Relaxed crystal structures

SrLaPb6 (P4/mmm), relaxed in r2SCAN:
{"group": "P4/mmm", "cell": {"a": 4.955, "c": 10.013}, "sites": [["Sr", "1a", 0, 0, 0], ["La", "1b", 0, 0, 0.5], ["Pb", "1c", 0.5, 0.5, 0], ["Pb", "1d", 0.5, 0.5, 0.5], ["Pb", "4i", 0, 0.5, 0.2499]]}

LaIrGa6 (P4/mmm), relaxed in r2SCAN:
{"group": "P4/mmm", "cell": {"a": 4.318, "c": 8.091}, "sites": [["La", "1a", 0, 0, 0], ["Ir", "1b", 0, 0, 0.5], ["Ga", "2h", 0.5, 0.5, 0.1496], ["Ga", "4i", 0, 0.5, 0.3326]]}

CaLaHg6 (P-6m2), relaxed in r2SCAN:
{"group": "P-6m2", "cell": {"a": 6.818, "c": 5.04}, "sites": [["Ca", "1a", 0, 0, 0], ["La", "1d", "1/3", "2/3", 0.5], ["Hg", "3j", 0.5073, 0.4927, 0], ["Hg", "3k", 0.8288, 0.1712, 0.5]]}

BaLaPb6 (P4/mmm), relaxed in r2SCAN:
{"group": "P4/mmm", "cell": {"a": 5.019, "c": 10.076}, "sites": [["Ba", "1a", 0, 0, 0], ["La", "1b", 0, 0, 0.5], ["Pb", "1c", 0.5, 0.5, 0], ["Pb", "1d", 0.5, 0.5, 0.5], ["Pb", "4i", 0, 0.5, 0.2568]]}

LaThPb6 (P4/mmm), relaxed in r2SCAN:
{"group": "P4/mmm", "cell": {"a": 4.945, "c": 9.762}, "sites": [["La", "1a", 0, 0, 0], ["Th", "1b", 0, 0, 0.5], ["Pb", "1c", 0.5, 0.5, 0], ["Pb", "1d", 0.5, 0.5, 0.5], ["Pb", "4i", 0, 0.5, 0.2523]]}

LaRhAl6 (P4/mmm), relaxed in r2SCAN:
{"group": "P4/mmm", "cell": {"a": 4.278, "c": 8.401}, "sites": [["La", "1a", 0, 0, 0], ["Rh", "1b", 0, 0, 0.5], ["Al", "2h", 0.5, 0.5, 0.1493], ["Al", "4i", 0, 0.5, 0.3386]]}

SrLaSn6 (R-3m), relaxed in r2SCAN:
{"group": "R-3m", "cell": {"a": 6.9, "c": 33.043}, "sites": [["Sr", "6c", 0, 0, 0.2085], ["La", "6c", 0, 0, 0.3712], ["Sn", "18h", 0.1474, 0.8526, 0.9575], ["Sn", "18h", 0.1595, 0.8405, 0.542]]}

LaThTe6 (Amm2), relaxed in r2SCAN:
{"group": "Amm2", "cell": {"a": 4.478, "b": 4.471, "c": 26.321}, "sites": [["La", "2a", 0, 0, 0], ["Th", "2b", 0.5, 0, 0.3345], ["Te", "2a", 0, 0, 0.2433], ["Te", "2a", 0, 0, 0.5952], ["Te", "2a", 0, 0, 0.8712], ["Te", "2b", 0.5, 0, 0.0953], ["Te", "2b", 0.5, 0, 0.4595], ["Te", "2b", 0.5, 0, 0.7435]]}

LaZrPd6 (P4/mmm), relaxed in r2SCAN:
{"group": "P4/mmm", "cell": {"a": 4.1, "c": 8.205}, "sites": [["La", "1a", 0, 0, 0], ["Zr", "1b", 0, 0, 0.5], ["Pd", "1c", 0.5, 0.5, 0], ["Pd", "1d", 0.5, 0.5, 0.5], ["Pd", "4i", 0, 0.5, 0.2664]]}

TaPd3 (Pm-3m), relaxed in r2SCAN:
{"group": "Pm-3m", "cell": {"a": 3.941}, "sites": [["Ta", "1a", 0, 0, 0], ["Pd", "3c", 0, 0.5, 0.5]]}
